Relaxed surfaces of Sn13Sr3Ru4 (Pm-3n)

Miller indices refer to the conventional cell with roughly a = 9.8 Å. A slab's termination, or an adsorbate's site, needn't be the most stable one. Unless it was free, the lattice is the bulk crystal's, which may come from another functional.

A (100) slab (8 Ru, 26 Sn and 6 Sr atoms), relaxed in RPBE with the first 18 atoms held:
40
Lattice="10.0632 0 0 0 10.0632 0 0 0 23.8959" pbc="T T F"
Sn 0 0 11.164
Sn 2.932 1.567 11.164
Sn 7.131 1.567 11.164
Sr 2.516 5.032 11.164
Sr 7.547 5.032 11.164
Sn 2.932 8.496 11.164
Sn 7.131 8.496 11.164
Sn 0 2.932 12.732
Sn 0 7.131 12.732
Sn 5.032 3.464 13.263
Sn 5.032 6.599 13.263
Sr 5.032 0 13.68
Ru 2.516 2.516 13.68
Ru 7.547 2.516 13.68
Ru 2.516 7.547 13.68
Ru 7.547 7.547 13.68
Sn 1.567 0 14.097
Sn 8.496 0 14.097
Sn 2.353 5.032 7.74
Sn 7.71 5.032 7.74
Sn 1.575 0 8.285
Sn 8.489 0 8.285
Sr 5.032 0 8.593
Sn 5.032 3.459 8.578
Sn 5.032 6.605 8.578
Ru 2.554 2.542 8.751
Ru 7.509 2.542 8.751
Ru 2.554 7.521 8.751
Ru 7.509 7.521 8.751
Sn 0 2.882 9.439
Sn 0 7.181 9.439
Sn 1.957 5.032 14.604
Sn 8.106 5.032 14.604
Sr 0 2.5 16.089
Sr 0 7.563 16.089
Sn 3.494 2.336 16.224
Sn 6.57 2.336 16.224
Sn 5.032 5.032 16.197
Sn 3.494 7.727 16.224
Sn 6.57 7.727 16.224

A (100) slab (8 Ru, 26 Sn and 6 Sr atoms), relaxed in RPBE with the first 20 atoms held:
40
Lattice="10.0632 0 0 0 10.0632 0 0 0 23.8959" pbc="T T F"
Sn 2.353 5.032 6.49
Sn 7.71 5.032 6.49
Sn 1.575 0 7.035
Sn 8.489 0 7.035
Sr 5.032 0 7.343
Sn 5.032 3.459 7.328
Sn 5.032 6.605 7.328
Ru 2.554 2.542 7.501
Ru 7.509 2.542 7.501
Ru 2.554 7.521 7.501
Ru 7.509 7.521 7.501
Sn 0 2.882 8.189
Sn 0 7.181 8.189
Sn 0 0 9.914
Sn 2.932 1.567 9.914
Sn 7.131 1.567 9.914
Sr 2.516 5.032 9.914
Sr 7.547 5.032 9.914
Sn 2.932 8.496 9.914
Sn 7.131 8.496 9.914
Sn 0 2.968 11.331
Sn 0 7.095 11.331
Sn 5.032 3.487 12.306
Sn 5.032 6.576 12.306
Ru 2.474 2.549 12.388
Ru 7.59 2.549 12.388
Ru 2.474 7.514 12.388
Ru 7.59 7.514 12.388
Sr 5.032 0 12.483
Sn 1.572 0 12.766
Sn 8.492 0 12.766
Sn 1.843 5.032 13.296
Sn 8.221 5.032 13.296
Sr 0 2.462 14.723
Sr 0 7.601 14.723
Sn 3.474 2.365 14.965
Sn 6.589 2.365 14.965
Sn 3.474 7.698 14.965
Sn 6.589 7.698 14.965
Sn 5.032 5.032 15.158

A (100) slab (8 Ru, 26 Sn and 6 Sr atoms), relaxed in RPBE with the first 20 atoms held:
40
Lattice="10.0632 0 0 0 10.0632 0 0 0 23.8959" pbc="T T F"
Sn 3.494 2.336 6.422
Sn 6.57 2.336 6.422
Sn 5.032 5.032 6.449
Sn 3.494 7.727 6.422
Sn 6.57 7.727 6.422
Sr 0 2.5 6.557
Sr 0 7.563 6.557
Sn 1.957 5.032 8.042
Sn 8.106 5.032 8.042
Sn 1.567 0 8.549
Sn 8.496 0 8.549
Sr 5.032 0 8.966
Ru 2.516 2.516 8.966
Ru 7.547 2.516 8.966
Ru 2.516 7.547 8.966
Ru 7.547 7.547 8.966
Sn 5.032 3.464 9.382
Sn 5.032 6.599 9.382
Sn 0 2.932 9.914
Sn 0 7.131 9.914
Sn 0 0 11.412
Sn 3.025 1.589 11.453
Sn 7.038 1.589 11.453
Sr 2.513 5.032 11.477
Sr 7.55 5.032 11.477
Sn 3.025 8.474 11.453
Sn 7.038 8.474 11.453
Sn 0 2.847 13.176
Sn 0 7.216 13.176
Ru 2.556 2.544 13.86
Ru 7.507 2.544 13.86
Ru 2.556 7.519 13.86
Ru 7.507 7.519 13.86
Sr 5.032 0 14.047
Sn 5.032 3.467 14.061
Sn 5.032 6.596 14.061
Sn 1.585 0 14.288
Sn 8.479 0 14.288
Sn 2.35 5.032 14.889
Sn 7.713 5.032 14.889

A (100) slab with H added as an adsorbate (1 H, 8 Ru, 26 Sn and 6 Sr atoms), relaxed in RPBE with the first 20 atoms held:
41
Lattice="10.0632 0 0 0 10.0632 0 0 0 23.8959" pbc="T T F"
Sn 3.494 2.336 6.422
Sn 6.57 2.336 6.422
Sn 5.032 5.032 6.449
Sn 3.494 7.727 6.422
Sn 6.57 7.727 6.422
Sr 0 2.5 6.557
Sr 0 7.563 6.557
Sn 1.957 5.032 8.042
Sn 8.106 5.032 8.042
Sn 1.567 0 8.549
Sn 8.496 0 8.549
Sr 5.032 0 8.966
Ru 2.516 2.516 8.966
Ru 7.547 2.516 8.966
Ru 2.516 7.547 8.966
Ru 7.547 7.547 8.966
Sn 5.032 3.464 9.382
Sn 5.032 6.599 9.382
Sn 0 2.932 9.914
Sn 0 7.131 9.914
Sn 3.032 1.58 11.439
Sr 7.533 5.057 11.439
Sn 3.019 8.474 11.449
Sn -0.001 10.058 11.419
Sn 7.059 1.58 11.471
Sr 2.52 5.024 11.462
Sn 7.062 8.487 11.453
Sn 10.032 2.866 13.123
Sn 0.016 7.15 13.113
Ru 2.538 2.556 13.838
Sn 5.007 3.471 13.775
Sn 5.056 6.616 13.83
Ru 2.567 7.492 13.855
Ru 7.534 7.482 13.86
Ru 7.459 2.492 13.973
Sr 5.062 0.006 14.089
Sn 1.584 0 14.288
Sn 8.55 9.998 14.336
Sn 2.307 5.022 14.865
Sn 7.774 4.995 14.854
H 6.628 1.705 15.173

A (100) slab with H added as an adsorbate (1 H, 8 Ru, 26 Sn and 6 Sr atoms), relaxed in RPBE with the first 20 atoms held:
41
Lattice="10.0632 0 0 0 10.0632 0 0 0 23.8959" pbc="T T F"
Sn 3.494 2.336 6.422
Sn 6.57 2.336 6.422
Sn 5.032 5.032 6.449
Sn 3.494 7.727 6.422
Sn 6.57 7.727 6.422
Sr 0 2.5 6.557
Sr 0 7.563 6.557
Sn 1.957 5.032 8.042
Sn 8.106 5.032 8.042
Sn 1.567 0 8.549
Sn 8.496 0 8.549
Sr 5.032 0 8.966
Ru 2.516 2.516 8.966
Ru 7.547 2.516 8.966
Ru 2.516 7.547 8.966
Ru 7.547 7.547 8.966
Sn 5.032 3.464 9.382
Sn 5.032 6.599 9.382
Sn 0 2.932 9.914
Sn 0 7.131 9.914
Sn 0.005 0.005 11.409
Sn 3.008 1.591 11.451
Sn 7.043 1.555 11.45
Sr 2.519 5.037 11.47
Sr 7.537 5.006 11.459
Sn 3.004 8.481 11.457
Sn 7.076 8.471 11.471
Sn 10.048 2.882 13.144
Sn -0.001 7.186 13.123
Ru 7.488 2.546 13.861
Ru 2.532 2.555 13.857
Sn 5.015 3.478 13.939
Ru 2.549 7.524 13.87
Sn 5.04 6.632 13.995
Ru 7.55 7.522 13.984
Sr 5.037 0.018 14.084
Sn 1.56 0.006 14.318
Sn 8.507 0.03 14.312
Sn 2.317 5.036 14.867
Sn 7.699 5.005 14.884
H 8.382 7.761 15.376

A (100) slab with CH3 added as an adsorbate (1 C, 3 H, 8 Ru, 26 Sn and 6 Sr atoms), relaxed in RPBE with the first 20 atoms held:
44
Lattice="10.0632 0 0 0 10.0632 0 0 0 23.8959" pbc="T T F"
Sn 2.353 5.032 6.49
Sn 7.71 5.032 6.49
Sn 1.575 0 7.035
Sn 8.489 0 7.035
Sr 5.032 0 7.343
Sn 5.032 3.459 7.328
Sn 5.032 6.605 7.328
Ru 2.554 2.542 7.501
Ru 7.509 2.542 7.501
Ru 2.554 7.521 7.501
Ru 7.509 7.521 7.501
Sn 0 2.882 8.189
Sn 0 7.181 8.189
Sn 0 0 9.914
Sn 2.932 1.567 9.914
Sn 7.131 1.567 9.914
Sr 2.516 5.032 9.914
Sr 7.547 5.032 9.914
Sn 2.932 8.496 9.914
Sn 7.131 8.496 9.914
Sn 0.029 2.943 11.39
Sn 10.018 7.132 11.36
Sn 5.052 3.499 11.966
Sr 5.012 0.007 12.164
Sn 5.004 6.575 12.257
Ru 7.593 2.563 12.423
Ru 2.479 7.508 12.4
Ru 7.52 7.504 12.449
Ru 2.536 2.538 12.504
Sn 1.567 10.055 12.743
Sn 8.497 0.004 12.761
Sn 1.577 5.059 13.24
Sn 8.125 5.029 13.274
Sn 6.431 1.689 14.731
Sr 10.005 2.467 14.765
Sn 3.991 4.14 14.75
Sr 10.028 7.646 14.757
Sn 3.507 8.194 14.845
Sn 6.583 8.48 14.86
Sn 3.29 1.292 14.98
C 7.498 2.189 16.693
H 7.83 3.24 16.718
H 8.333 1.498 16.905
H 6.769 2.05 17.502

A (100) slab with CH3 added as an adsorbate (1 C, 3 H, 8 Ru, 26 Sn and 6 Sr atoms), relaxed in RPBE with the first 20 atoms held:
44
Lattice="10.0632 0 0 0 10.0632 0 0 0 23.8959" pbc="T T F"
Sn 2.353 5.032 6.49
Sn 7.71 5.032 6.49
Sn 1.575 0 7.035
Sn 8.489 0 7.035
Sr 5.032 0 7.343
Sn 5.032 3.459 7.328
Sn 5.032 6.605 7.328
Ru 2.554 2.542 7.501
Ru 7.509 2.542 7.501
Ru 2.554 7.521 7.501
Ru 7.509 7.521 7.501
Sn 0 2.882 8.189
Sn 0 7.181 8.189
Sn 0 0 9.914
Sn 2.932 1.567 9.914
Sn 7.131 1.567 9.914
Sr 2.516 5.032 9.914
Sr 7.547 5.032 9.914
Sn 2.932 8.496 9.914
Sn 7.131 8.496 9.914
Sn 0 2.917 11.354
Sn 0 7.147 11.358
Sn 5.032 3.458 12.077
Sn 5.032 6.603 12.076
Ru 2.463 2.527 12.406
Ru 7.6 2.527 12.406
Ru 2.464 7.534 12.406
Ru 7.599 7.534 12.406
Sn 1.577 10.061 12.645
Sr 5.032 10.062 12.619
Sn 8.486 10.061 12.645
Sn 1.586 5.031 13.273
Sn 8.477 5.031 13.273
Sn 3.491 2.999 14.85
Sn 6.573 2.999 14.85
Sn 3.491 7.064 14.85
Sn 6.572 7.064 14.85
Sr 0 2.135 14.872
Sr 0 7.934 14.888
Sn 5.032 5.032 16.547
C 0 0.047 16.599
H 0.891 0.625 16.932
H 9.172 0.625 16.932
H 0 9.264 17.32

A (100) slab with CH3 added as an adsorbate (1 C, 3 H, 8 Ru, 26 Sn and 6 Sr atoms), relaxed in RPBE with the first 20 atoms held:
44
Lattice="10.0632 0 0 0 10.0632 0 0 0 23.8959" pbc="T T F"
Sn 2.353 5.032 6.49
Sn 7.71 5.032 6.49
Sn 1.575 0 7.035
Sn 8.489 0 7.035
Sr 5.032 0 7.343
Sn 5.032 3.459 7.328
Sn 5.032 6.605 7.328
Ru 2.554 2.542 7.501
Ru 7.509 2.542 7.501
Ru 2.554 7.521 7.501
Ru 7.509 7.521 7.501
Sn 0 2.882 8.189
Sn 0 7.181 8.189
Sn 0 0 9.914
Sn 2.932 1.567 9.914
Sn 7.131 1.567 9.914
Sr 2.516 5.032 9.914
Sr 7.547 5.032 9.914
Sn 2.932 8.496 9.914
Sn 7.131 8.496 9.914
Sn 0 2.977 11.335
Sn 0 7.086 11.335
Sn 5.032 3.453 12.18
Sn 5.032 6.603 12.179
Ru 2.472 2.547 12.384
Ru 7.592 2.547 12.384
Ru 2.473 7.51 12.382
Ru 7.59 7.51 12.382
Sr 5.032 10.061 12.559
Sn 1.561 10.06 12.74
Sn 8.502 10.06 12.74
Sn 1.822 5.03 13.343
Sn 8.241 5.03 13.343
Sr 0 2.456 14.727
Sr 0 7.601 14.732
Sn 3.475 2.538 14.944
Sn 6.588 2.538 14.944
Sn 3.474 7.528 14.944
Sn 6.589 7.528 14.944
Sn 5.032 5.031 15.767
C 5.032 4.995 18
H 5.032 3.948 18.323
H 4.134 5.502 18.376
H 5.929 5.502 18.376

A (100) slab (8 Ru, 26 Sn and 6 Sr atoms), relaxed in RPBE with the first 20 atoms held:
40
Lattice="10.0632 0 0 0 10.0632 0 0 0 23.8959" pbc="T T F"
Sn 2.353 5.032 6.49
Sn 7.71 5.032 6.49
Sn 1.575 0 7.035
Sn 8.489 0 7.035
Sr 5.032 0 7.343
Sn 5.032 3.459 7.328
Sn 5.032 6.605 7.328
Ru 2.554 2.542 7.501
Ru 7.509 2.542 7.501
Ru 2.554 7.521 7.501
Ru 7.509 7.521 7.501
Sn 0 2.882 8.189
Sn 0 7.181 8.189
Sn 0 0 9.914
Sn 2.932 1.567 9.914
Sn 7.131 1.567 9.914
Sr 2.516 5.032 9.914
Sr 7.547 5.032 9.914
Sn 2.932 8.496 9.914
Sn 7.131 8.496 9.914
Sn 0.033 2.942 11.381
Sn 10.029 7.134 11.357
Sn 5.057 3.484 12.123
Sr 4.988 10.053 12.111
Sn 5.003 6.563 12.291
Ru 7.59 2.556 12.411
Ru 2.486 7.504 12.411
Ru 7.524 7.493 12.44
Ru 2.52 2.525 12.493
Sn 8.473 0 12.746
Sn 1.554 10.043 12.752
Sn 1.582 5.057 13.223
Sn 8.185 5.029 13.272
Sn 6.502 1.697 14.763
Sr 0.007 2.441 14.755
Sr 10.016 7.651 14.754
Sn 6.536 8.522 14.807
Sn 3.355 1.253 14.932
Sn 3.887 4.147 14.871
Sn 3.471 8.181 14.888
